Relaxed crystal structures

Be12Sn2O15 (P3m1), relaxed in r2SCAN:
{"group": "P3m1", "cell": {"a": 5.476, "c": 9.03}, "sites": [["Sn", "1b", "1/3", "2/3", 0.188], ["Sn", "1c", "2/3", "1/3", 0.3738], ["O", "1a", 0, 0, 0.0214], ["O", "3d", 0.5063, 0.4937, 0.023], ["Be", "3d", 0.8335, 0.1665, 0.0783], ["O", "3d", 0.8446, 0.1554, 0.2598], ["Be", "1a", 0, 0, 0.3334], ["O", "1a", 0, 0, 0.5333], ["O", "3d", 0.5068, 0.4932, 0.5431], ["Be", "1b", "1/3", "2/3", 0.5859], ["Be", "3d", 0.8387, 0.1613, 0.6065], ["O", "1b", "1/3", "2/3", 0.7771], ["O", "3d", 0.8351, 0.1649, 0.7842], ["Be", "1a", 0, 0, 0.8436], ["Be", "3d", 0.4976, 0.5024, 0.8425]]}

PbBe15O16 (P3), relaxed in r2SCAN:
{"group": "P3", "cell": {"a": 4.683, "c": 13.316}, "sites": [["O", "3d", 0.3141, -0.0006, 0], ["Be", "3d", 0.6502, 0.0005, 0.0416], ["O", "3d", 0.663, 0.0001, 0.165], ["Be", "3d", 0.3321, -0.0001, 0.2054], ["O", "3d", 0.3326, -0.0001, 0.3288], ["Be", "3d", 0.6663, 0.0003, 0.3693], ["O", "3d", 0.6659, 0.0007, 0.4926], ["Be", "3d", 0.3278, -0.0074, 0.5334], ["O", "3d", 0.3339, 0.0215, 0.6567], ["Be", "1a", 0, 0, 0.6983], ["Be", "1c", "2/3", "1/3", 0.6667], ["O", "1a", 0, 0, 0.8182], ["Be", "1a", 0, 0, 0.9311], ["Pb", "1b", "1/3", "2/3", 0.7879]]}

SrBe15O16 (P3), relaxed in r2SCAN:
{"group": "P3", "cell": {"a": 4.678, "c": 13.283}, "sites": [["O", "3d", 0.3149, -0.0026, 0], ["Be", "3d", 0.6508, 0.001, 0.0439], ["O", "3d", 0.6634, 0.0004, 0.166], ["Be", "3d", 0.3323, -0.0001, 0.2083], ["O", "3d", 0.3326, -0.0001, 0.3304], ["Be", "3d", 0.6662, 0.0002, 0.3728], ["O", "3d", 0.6656, 0.0004, 0.4949], ["Be", "3d", 0.3273, -0.0078, 0.5377], ["O", "3d", 0.3342, 0.0217, 0.6597], ["Be", "1a", 0, 0, 0.6991], ["Be", "1c", "2/3", "1/3", 0.6678], ["O", "1a", 0, 0, 0.8218], ["Be", "1a", 0, 0, 0.933], ["Sr", "1b", "1/3", "2/3", 0.797]]}

Be4MoO7 (P63mc), relaxed in r2SCAN:
{"group": "P6_3mc", "cell": {"a": 5.362, "c": 8.748}, "sites": [["Mo", "2b", "1/3", "2/3", 0.363], ["Be", "2a", 0, 0, 0.3009], ["Be", "6c", 0.1663, 0.8337, 0.0497], ["O", "2a", 0, 0, -0.0123], ["O", "6c", 0.4981, 0.5019, -0.0099], ["O", "6c", 0.1653, 0.8347, 0.2367]]}

Pb2Be4O7 (P63mc), relaxed in r2SCAN:
{"group": "P6_3mc", "cell": {"a": 5.617, "c": 9.261}, "sites": [["Pb", "2b", "1/3", "2/3", 0.362], ["Pb", "2b", "1/3", "2/3", 0.7208], ["Be", "2a", 0, 0, 0.3029], ["Be", "6c", 0.1649, 0.8351, 0.0536], ["O", "2a", 0, 0, -0.0146], ["O", "6c", 0.4924, 0.5076, 0.0084], ["O", "6c", 0.1524, 0.8476, 0.2312]]}

Be4Sn2O7 (P63mc), relaxed in r2SCAN:
{"group": "P6_3mc", "cell": {"a": 5.515, "c": 9.142}, "sites": [["Sn", "2b", "1/3", "2/3", 0.362], ["Sn", "2b", "1/3", "2/3", 0.7056], ["Be", "2a", 0, 0, 0.3065], ["Be", "6c", 0.165, 0.835, 0.0567], ["O", "2a", 0, 0, -0.0093], ["O", "6c", 0.5001, 0.4999, 0.0115], ["O", "6c", 0.1571, 0.8429, 0.2372]]}

Pb2Be4O7 (P63mc), relaxed in PBEsol:
{"group": "P6_3mc", "cell": {"a": 5.614, "c": 9.262}, "sites": [["Pb", "2b", "1/3", "2/3", 0.362], ["Pb", "2b", "1/3", "2/3", 0.7205], ["Be", "2a", 0, 0, 0.3039], ["Be", "6c", 0.1645, 0.8355, 0.0537], ["O", "2a", 0, 0, -0.0142], ["O", "6c", 0.4924, 0.5076, 0.0089], ["O", "6c", 0.1521, 0.8479, 0.2312]]}
